Relaxed structures: Fm-3m LaSe(100) on Fm-3m ThP(100)

1 cell of LaSe(100) on 1 of ThP(100), with [01-1] along [011]; the film is strained by −3.8% and −3.8% in the plane and +0.8% along its normal. The learned potential PET-MAD placed the film on the substrate, for up to three pairs of terminations. DFT then relaxed up to 6 Å on each side of the interface, with the rest of the substrate held and the rest of the film rigid, and the same atoms of each slab alone.

The interface (4 La, 4 P, 4 Se and 4 Th atoms), relaxed in r2SCAN+rVV10:
16
Lattice="4.1397 0 0 0 4.1397 0 0 0 34.56" pbc="T T F"
P 0.01 4.136 6.673
Th 2.078 2.066 6.878
Th 0.003 0.001 9.666
P 2.072 2.07 9.655
P 0 0.002 12.578
Th 2.07 2.072 12.56
Th 0 0.003 15.457
P 2.07 2.073 15.474
La 2.07 2.074 18.392
Se 0 0.004 18.545
Se 2.071 2.074 21.527
La 0.001 0.004 21.612
Se 0.001 0.004 24.585
La 2.071 2.074 24.638
La 0 0.009 27.509
Se 2.071 2.079 27.859

The strained slab of Fm-3m LaSe(100) alone (4 La and 4 Se atoms), relaxed in r2SCAN+rVV10:
8
Lattice="4.1397 0 0 0 4.1397 0 0 0 23.04" pbc="T T F"
Se 4.136 0.013 6.744
La 2.067 2.083 7.144
La 4.139 0.008 9.974
Se 2.069 2.078 10.064
Se 0.001 0.004 13.013
La 2.071 2.073 13.066
La 4.139 0.009 15.936
Se 2.07 2.079 16.286
